Relaxed surfaces of Mo3Fe2C (P4132)

Miller indices refer to the conventional cell with roughly a = 6.7 Å. A slab's termination, or an adsorbate's site, needn't be the most stable one. Unless it was free, the lattice is the bulk crystal's, which may come from another functional.

A (100) slab (8 C, 16 Fe and 24 Mo atoms, net moment 39.5 μB), relaxed in r2SCAN:
48
Lattice="6.7485 0 0 0 6.7485 0 0 0 27.4436" pbc="T T F"
C 4.966 6.581 7.54
Fe 3.016 6.261 7.649
Mo 4.476 1.817 7.669
Fe 4.898 4.671 8.123
Mo 2.145 3.859 8.28
Mo 0.207 6.426 8.29
C 0.109 4.417 8.43
Fe 2.193 1.354 9.121
Mo 6.501 2.505 9.059
Mo 4.775 0.407 9.733
Fe 3.923 3.019 9.898
Mo 2.442 5.463 10.102
Mo 6.119 4.779 10.574
Fe 0.528 0.49 10.822
Mo 1.454 3.056 11.146
C 4.242 5.754 11.152
Fe 5.595 2.207 11.581
Mo 3.098 0.842 11.803
Mo 3.815 4.165 12.366
Fe 1.309 5.553 12.519
Mo 5.45 6.416 12.814
C 2.52 2.592 12.89
Fe 6.375 3.869 13.22
Mo 0.873 1.402 13.401
Mo 4.247 1.973 14.043
Fe 3.001 6.254 14.223
C 5.894 0.782 14.553
Mo 2.075 3.707 14.629
Fe 4.683 4.569 14.925
Mo 0.44 5.957 15.078
Mo 6.473 2.532 15.64
Fe 2.221 1.168 15.863
Mo 4.828 0.319 16.298
C 0.868 4.368 16.291
Fe 3.903 2.884 16.622
Mo 2.744 5.344 16.87
Mo 5.817 4.659 17.342
Fe 0.549 0.355 17.546
Mo 1.401 2.967 17.711
Fe 5.567 2.021 18.323
Mo 3.127 0.869 18.384
C 3.484 5.706 19.014
Mo 3.581 3.697 19.154
Mo 5.52 6.264 19.163
Fe 1.524 5.452 19.321
Mo 1.102 1.558 19.774
Fe 6.39 3.861 19.795
C 1.591 3.542 19.904

A (110) slab (12 C, 24 Fe and 36 Mo atoms, net moment 59.4 μB), relaxed in r2SCAN with the first 29 atoms held:
72
Lattice="6.7485 0 0 0 9.5438 0 0 0 28.8957" pbc="T T F"
Mo 4.745 0.82 11.689
Mo 3.691 6.337 11.689
Fe 2.16 1.718 12.062
Fe 6.276 5.44 12.062
C 4.218 8.351 12.062
Fe 0.473 0 12.73
Fe 1.215 7.158 12.73
Mo 6.432 2.759 12.882
Mo 2.004 4.399 12.882
Mo 5.378 7.53 13.627
Mo 3.058 9.171 13.627
Fe 3.847 2.386 13.779
Fe 4.589 4.772 13.779
Fe 5.534 0.668 14.448
C 0.844 3.579 14.448
Fe 2.902 6.489 14.448
Mo 1.37 1.566 14.82
Mo 0.317 5.592 14.82
Mo 0.844 8.351 15.193
C 2.531 0 15.641
Mo 5.905 3.131 15.641
Mo 2.531 4.027 15.641
C 5.905 7.158 15.641
Mo 4.218 8.351 16.089
Mo 3.691 1.566 16.461
Mo 4.745 5.592 16.461
Fe 6.276 0.668 16.834
C 4.218 3.579 16.834
Fe 2.16 6.489 16.834
Fe 6.501 0.719 7.558
Fe 1.934 6.439 7.558
Fe 1.451 2.455 8.038
Fe 0.237 4.702 8.038
Mo 6.312 7.592 8.252
Mo 2.124 9.11 8.252
Mo 5.268 2.707 8.933
Mo 3.168 4.451 8.933
Fe 4.592 0.01 8.973
Fe 3.844 7.148 8.973
C 0.844 8.351 9.622
Fe 2.955 1.69 9.663
Fe 5.481 5.468 9.663
Mo 0.331 0.854 10.036
Mo 1.356 6.304 10.036
Mo 0.844 3.579 10.38
C 5.895 2.404 10.85
C 2.541 4.754 10.85
Mo 5.929 7.918 10.889
Mo 2.507 8.783 10.889
Mo 4.218 3.579 11.374
Fe 1.255 2.406 17.537
Fe 0.432 4.752 17.537
Mo 6.472 7.553 17.643
Mo 1.963 9.148 17.643
Mo 5.373 2.803 18.439
Mo 3.062 4.355 18.439
Fe 4.564 0.048 18.471
Fe 3.871 7.11 18.471
Fe 2.838 1.712 19.348
Fe 5.597 5.446 19.348
Mo 0.237 0.814 19.448
Mo 1.45 6.344 19.448
C 0.844 8.351 19.43
Mo 0.844 3.579 19.963
Mo 5.666 8.017 20.171
Mo 2.77 8.684 20.171
C 6.028 2.359 20.568
Mo 4.218 3.579 20.63
C 2.407 4.799 20.568
Mo 4.706 0.791 20.97
Mo 3.73 6.367 20.97
C 4.218 8.351 21.651

A (111) slab (12 C, 24 Fe and 36 Mo atoms, net moment 59.6 μB), relaxed in r2SCAN with the first 28 atoms held:
72
Lattice="9.5438 0 0 4.7719 8.2652 0 0 0 26.2687" pbc="T T F"
Mo 6.785 0.732 11.186
Mo 2.013 2.023 11.186
Mo 5.517 5.51 11.186
C 9.544 5.51 11.186
Fe 4.772 2.755 11.518
Fe 4.104 0.386 11.946
Fe 7.158 3.361 11.946
Fe 3.054 4.518 11.946
Mo 9.916 3.917 12.526
Mo 7.978 5.984 12.526
Mo 10.737 6.629 12.526
Mo 1.641 0 13.134
C 7.158 0 13.134
Mo 8.723 1.421 13.134
C 1.193 2.066 13.134
C 5.965 6.199 13.134
Mo 3.951 6.844 13.134
Mo 5.965 1.636 13.743
Mo 3.206 2.281 13.743
Mo 5.144 4.348 13.743
Fe 7.826 3.747 14.323
Fe 11.93 4.904 14.323
Fe 8.875 7.879 14.323
Fe 9.544 5.51 14.751
C 4.772 2.755 15.082
Mo 10.289 2.755 15.082
Mo 6.785 6.242 15.082
Mo 11.557 7.533 15.082
C 0 0 7.68
Fe 9.544 5.51 7.9
Fe 8.755 3.076 8.289
Fe 12.046 6.045 8.289
Fe 7.83 7.41 8.289
Mo 7.892 0.28 8.812
Mo 1.069 1.29 8.812
Mo 5.355 6.695 8.812
C 5.918 0.802 9.025
C 2.507 2.739 9.025
C 5.89 4.724 9.025
Mo 4.013 1.316 9.454
Mo 6.398 2.817 9.454
Mo 3.905 4.132 9.454
Mo 10.671 4.259 9.764
Mo 7.897 5.16 9.764
Mo 10.064 7.112 9.764
Fe 8.859 2.345 10.483
Fe 12.627 6.499 10.483
Fe 7.146 7.686 10.483
Fe 0 0 10.918
Fe 0 0 15.372
Fe 2.407 0.602 15.799
Fe 7.819 1.784 15.799
Fe 4.089 5.88 15.799
Mo 5.206 1.14 16.39
Mo 3.156 3.187 16.39
Mo 5.954 3.938 16.39
Mo 8.666 4.114 16.897
Mo 11.192 5.447 16.897
Mo 8.774 6.969 16.897
C 10.615 3.475 17.241
C 7.246 5.6 17.241
C 10.771 7.456 17.241
Mo 9.991 1.542 17.504
Mo 5.884 7.107 17.504
Mo 12.757 7.881 17.504
Fe 2.999 0.873 18.137
Fe 7.288 2.161 18.137
Fe 4.028 5.232 18.137
Fe 4.772 2.755 18.518
Mo 5.497 0.422 18.8
Mo 2.389 3.294 18.8
Mo 6.43 4.549 18.8

A (211) slab (16 C, 32 Fe and 48 Mo atoms, net moment 78.1 μB), relaxed in r2SCAN:
96
Lattice="9.5438 0 0 0 11.6887 0 0 0 25.5133" pbc="T T F"
Mo 7.808 10.006 7.548
Mo 7.104 3.118 7.64
Fe 8.664 1.088 7.741
C 5.867 10.279 7.789
Mo 0.999 10.923 7.865
Fe 9.436 3.784 8.143
Fe 7.733 7.494 8.217
Mo 5.135 8.193 8.192
C 2.44 0.483 8.402
Mo 3.988 10.732 8.444
Fe 2.374 8.617 8.514
C 5.355 6.224 8.61
Mo 0.649 6.527 8.726
Mo 6.329 0.443 8.818
Fe 2.313 4.191 8.789
C 5.739 2.442 8.963
Fe 7.683 5.269 9.069
Fe 0.008 9.018 9.217
Mo 3.809 1.693 9.311
Mo 1.068 1.766 9.482
Mo 5.225 4.4 9.473
Fe 8.808 11.389 9.675
Mo 3.369 6.473 9.761
Mo 6.714 9.586 9.804
Mo 7.848 2.476 9.943
Mo 1.972 10.903 10.273
Fe 4.1 9.026 10.427
C 1.339 6.222 10.547
Mo 6.031 6.986 10.513
Mo 0.277 4.342 10.646
Fe 3.034 3.642 10.943
Fe 4.717 11.381 10.87
Mo 8.821 6.923 10.991
Mo 5.533 2.348 11.312
C 0.05 2.36 11.256
Mo 1.689 8.256 11.292
Fe 7.126 0.157 11.41
Fe 7.174 4.724 11.459
C 7.297 8.319 11.455
Fe 3.028 1.259 11.785
Mo 8.797 9.686 11.845
Fe 4.806 5.092 11.98
Mo 0.412 0.501 12.099
C 1.273 10.164 12.159
Mo 2.127 5.693 12.368
Fe 4.153 7.49 12.352
Mo 6.025 9.586 12.59
Mo 8.054 2.516 12.761
Mo 3.282 10.147 12.752
Mo 1.253 3.077 12.923
Mo 6.899 6.97 13.146
Fe 8.925 5.173 13.161
Mo 5.183 0.473 13.414
C 6.045 2.499 13.354
Fe 0.034 7.571 13.534
Mo 4.025 2.977 13.668
Fe 7.8 11.403 13.728
Fe 2.354 0.817 14.104
C 2.525 4.344 14.058
Fe 2.402 7.939 14.054
Mo 6.46 4.406 14.221
Mo 0.761 10.315 14.202
C 4.822 10.303 14.258
Mo 4.049 5.74 14.523
Fe 9.489 1.282 14.643
Fe 7.806 9.021 14.57
Mo 5.049 8.321 14.867
Mo 1.259 5.676 15
C 6.111 6.441 14.966
Fe 8.872 3.637 15.087
Mo 6.744 1.759 15.24
Mo 3.076 10.187 15.571
Mo 1.942 3.076 15.709
Fe 4.036 1.273 15.838
Mo 8.141 6.189 15.752
Mo 0.453 8.263 16.04
Mo 5.839 10.897 16.031
Mo 8.581 10.97 16.202
Fe 4.78 3.645 16.296
Fe 2.911 7.393 16.445
C 0.967 10.221 16.55
Mo 1.557 0.531 16.695
Fe 7.085 8.472 16.724
Mo 5.421 6.135 16.787
C 0.583 6.439 16.904
Fe 7.146 4.046 16.999
C 7.212 0.491 17.111
Mo 8.76 1.931 17.069
Mo 0.363 4.47 17.321
Fe 2.961 5.169 17.296
Fe 4.664 8.879 17.371
Mo 5.771 1.74 17.649
C 1.095 2.384 17.724
Fe 3.892 11.575 17.773
Mo 2.332 9.545 17.874
Mo 3.036 2.657 17.966

A (210) slab (16 C, 32 Fe and 48 Mo atoms, net moment 79.3 μB), relaxed in r2SCAN:
96
Lattice="6.7485 0 0 0 15.0901 0 0 0 26.3688" pbc="T T F"
Fe 6.244 14.253 7.577
Mo 3.591 0.096 7.677
Mo 2.28 2.672 7.66
C 1.894 11.163 7.955
Mo 6.594 11.613 7.953
Mo 1.963 13.256 7.96
C 4.119 2.017 8.063
C 5.912 5.369 8.2
Fe 3.811 10.895 8.16
Fe 5.603 8.926 8.253
Mo 0.577 6.789 8.353
Fe 1.204 0.618 8.676
Mo 4.823 3.822 8.768
C 2.61 7.695 8.809
Fe 4.62 13.066 8.844
Mo 1.411 9.405 8.895
Fe 2.286 4.804 9.135
Mo 4.358 6.668 9.051
Mo 5.402 0.884 9.429
Fe 0.458 2.939 9.384
Mo 3.01 2.2 10.079
Mo 0.278 13.524 10.124
Fe 2.92 14.48 10.059
Mo 5.988 10.86 10.158
Mo 2.336 11.693 10.217
Mo 3.68 9.071 10.256
Mo 6.45 5.39 10.362
Fe 6.265 8.128 10.41
Mo 2.007 6.935 10.772
Fe 3.839 4.725 11.038
Fe 5.531 2.902 11.215
C 4.061 10.927 11.191
C 5.741 14.71 11.178
Mo 0.744 0.907 11.336
Fe 1.202 9.583 11.534
Mo 4.647 12.904 11.609
Mo 1.371 3.619 11.83
Fe 4.573 6.956 11.777
Mo 4.196 0.607 12.131
C 2.489 1.852 12.104
C 0.886 5.681 12.061
Fe 2.105 13.696 12.225
Fe 0.426 11.863 12.305
Mo 5.304 9.701 12.506
Fe 2.889 8.417 12.931
Mo 0.314 7.464 13.042
Mo 5.949 4.855 13.086
Mo 2.998 11.234 13.082
Mo 3.689 3.099 13.327
Mo 2.575 5.708 13.283
Mo 6.373 14.42 13.287
Fe 6.263 2.146 13.438
Mo 1.93 0.862 13.863
Fe 5.479 11.957 14.144
Fe 3.8 13.79 14.064
Mo 0.821 9.956 14.237
C 4.261 4.882 14.308
C 5.863 8.711 14.265
Mo 4.745 6.944 14.539
Fe 1.199 3.607 14.591
Fe 4.577 0.98 14.835
Mo 1.273 12.749 14.76
Mo 4.118 9.656 15.033
Fe 2.157 7.661 15.153
C 2.366 10.943 15.191
C 0.687 14.726 15.178
Fe 0.465 5.839 15.331
Mo 5.382 3.628 15.596
Fe 2.891 2.435 15.959
Mo 3.076 5.173 16.007
Mo 0.306 1.492 16.113
Mo 3.653 12.129 16.245
Mo 5.71 13.96 16.152
Mo 2.614 14.793 16.211
Mo 6.384 8.363 16.289
Fe 6.295 11.173 16.31
Mo 2.028 9.679 16.94
Fe 3.833 7.624 16.985
Fe 5.66 5.759 17.233
Mo 0.984 3.895 17.318
Mo 4.785 1.158 17.474
Fe 1.246 12.587 17.525
C 5.984 2.868 17.56
Mo 1.448 6.741 17.601
Fe 4.578 9.945 17.693
Mo 3.952 3.774 18.015
Fe 2.228 1.637 18.116
C 2.538 5.194 18.169
Fe 0.437 14.758 18.209
C 0.745 8.546 18.305
Mo 5.337 12.397 18.409
Mo 3.22 14.04 18.416
C 5.268 14.49 18.414
Mo 5.654 7.891 18.709
Mo 0.216 10.468 18.691
Fe 2.87 11.4 18.792
